Relaxed structures: TiGaF6

In TiGaF6, every F atom was replaced by H, Cl or Br. Each began in the structure of TiGaF6, and the atoms and the lattice relaxed within its symmetry.

TiGaF6 (R-3), spin-polarized, relaxed in OFR2 (VASP):
{"group": "R-3", "cell": {"a": 4.991, "c": 13.488}, "sites": [["F", "18f", 0.0062, 0.3773, 0.7481], ["Ga", "3a", 0, 0, 0], ["Ti", "3b", 0, 0, 0.5]]}

TiGaH6 (R-3m), unstable to distortion according to a learned potential, relaxed in r2SCAN (our DFT code):
{"group": "R-3m", "cell": {"a": 3.733, "c": 12.879}, "sites": [["Ga", "3a", 0, 0, 0], ["H", "18h", 0.0383, 0.5191, 0.4321], ["Ti", "3b", 0, 0, 0.5]]}

TiGaH6 (R-3m), unstable to distortion according to a learned potential, relaxed in HSE06 (our DFT code):
{"group": "R-3m", "cell": {"a": 3.689, "c": 12.998}, "sites": [["Ga", "3a", 0, 0, 0], ["H", "18h", 0.0377, 0.5189, 0.4359], ["Ti", "3b", 0, 0, 0.5]]}

TiGaH6 (R-3m), unstable to distortion according to a learned potential, relaxed in LDA (CP2K):
{"group": "R-3m", "cell": {"a": 3.639, "c": 12.85}, "sites": [["Ga", "3a", 0, 0, 0], ["H", "18h", 0.0417, 0.5208, 0.4366], ["Ti", "3b", 0, 0, 0.5]]}

TiGaCl6 (R-3), unstable to distortion according to a learned potential, relaxed in r2SCAN (our DFT code):
{"group": "R-3", "cell": {"a": 6.084, "c": 16.477}, "sites": [["Cl", "18f", 0.0059, 0.6544, 0.2498], ["Ga", "3a", 0, 0, 0], ["Ti", "3b", 0, 0, 0.5]]}

TiGaCl6 (R-3), unstable to distortion according to a learned potential, relaxed in HSE06 (our DFT code):
{"group": "R-3", "cell": {"a": 6.165, "c": 16.48}, "sites": [["Cl", "18f", 0.0098, 0.6486, 0.2493], ["Ga", "3a", 0, 0, 0], ["Ti", "3b", 0, 0, 0.5]]}

TiGaCl6 (R-3), unstable to distortion according to a learned potential, relaxed in LDA (CP2K):
{"group": "R-3", "cell": {"a": 5.887, "c": 16.099}, "sites": [["Cl", "18f", 0.0043, 0.6615, 0.0838], ["Ga", "3a", 0, 0, 0], ["Ti", "3b", 0, 0, 0.5]]}

TiGaBr6 (R-3), unstable to distortion according to a learned potential, relaxed in PBEsol (our DFT code):
{"group": "R-3", "cell": {"a": 6.435, "c": 17.364}, "sites": [["Br", "18f", 0.0008, 0.3214, 0.4176], ["Ga", "3a", 0, 0, 0], ["Ti", "3b", 0, 0, 0.5]]}

TiGaBr6 (R-3), unstable to distortion according to a learned potential, relaxed in OFR2 (VASP):
{"group": "R-3", "cell": {"a": 6.416, "c": 17.397}, "sites": [["Br", "18f", 0.0004, 0.678, 0.5825], ["Ga", "3a", 0, 0, 0], ["Ti", "3b", 0, 0, 0.5]]}

TiGaBr6 (R-3), unstable to distortion according to a learned potential, relaxed in HSE06 (our DFT code):
{"group": "R-3", "cell": {"a": 6.587, "c": 17.593}, "sites": [["Br", "18f", 0.0105, 0.6913, 0.5819], ["Ga", "3a", 0, 0, 0], ["Ti", "3b", 0, 0, 0.5]]}

TiGaBr6 (R-3), unstable to distortion according to a learned potential, relaxed in LDA (CP2K):
{"group": "R-3", "cell": {"a": 6.316, "c": 17.186}, "sites": [["Br", "18f", 0.0031, 0.3464, 0.0843], ["Ga", "3a", 0, 0, 0], ["Ti", "3b", 0, 0, 0.5]]}
